Computed properties of Cu2SiP2 (I-42d)

The starting structure is a guess, made by putting other elements into another crystal's structure, and relaxing or resizing it with learned potentials.

Structure relaxed by r2SCAN in the program VASP. Relaxed separately: PBEsol (VASP) and the machine-learned potential PET-OMAD-S.

Computing times, on virtual CPUs of a shared Intel Xeon server
Method | k-points | One run
r2SCAN (VASP) | 7×7×7 | not given
PBEsol (VASP) | 7×7×7 | not given
rSCAN (GPAW) | 7×7×7 | 4.6 min on 6 CPUs
mBEEF (VASP) | 7×7×7 | not given
SOGGA11-X (VASP) | 4×4×4 | not given
PET-OMAD-S | n/a | under 1 s on 1 CPU
One run is the wall time to compute the 10-atom cell from scratch, at fixed geometry with those k-points, plus any analysis of its bands, orbitals and charges, which differs between methods.

A machine-learned potential finds that this structure, once disturbed, distorts and gains at least 5 meV per atom. The formation energy's elemental references include orthorhombic P. Optical values are for the mean permittivity over polarisations, from direct transitions, broadened by 0.1 eV or more, and lack excitons, local fields and phonons. They have a k-mesh of their own (12×12×12), which can leave them a few per cent off. Free electrons have Gaussian fillings of 0.2 eV here, and an assumed damping of 0.1 eV. In tests on known metals, the reflectance of orange or red light was typically 5 points off, but up to 30 in coloured ones such as copper and gold. In tests on known crystals, the index and extinction at 193 nm were typically 0.1 off, and at times 0.6.

The crystal is tetragonal (I-42d). Its primitive cell in extended XYZ format, in Å:
10
Lattice="-3.1504 3.1504 3.9334 3.1504 -3.1504 3.9334 3.1504 3.1504 -3.9334" pbc="T T T"
Si 0 0 0
Si 0 3.15 1.967
P 1.907 -1.575 4.917
P 1.575 1.243 -0.983
P 1.243 4.726 0.983
P 1.575 1.907 2.95
Cu 2.778 1.575 0.983
Cu 1.575 3.523 -0.983
Cu 0.372 1.575 4.917
Cu 1.575 -0.372 2.95

Cu has 3 P at 2.28 to 2.33 Å; Si has 4 P at 2.23 Å.

Property | r2SCAN | PBEsol | PET-OMAD-S
Formation energy (eV/atom) | −0.145 | −0.119 | −0.109
Volume per atom (Å³) | 15.62 | 15.36 | 15.38
Reflectance at 589 nm (%) | 44.1 | 48.4 | n/a
Refractive index at 589 nm | 4.86 | 5.28 | n/a
Extinction coefficient at 193 nm | 2.45 | 2.61 | n/a

It has no band gap in r2SCAN. SOGGA11-X typically makes a semiconductor's gap 1.6 eV too wide. The hybrid SOGGA11-X in the program VASP disagrees on the band gap, giving 0.41 eV.

At 0 K, PET-OMAD-S finds it unstable, with imaginary vibration at the zone centre (down to 65i cm⁻¹).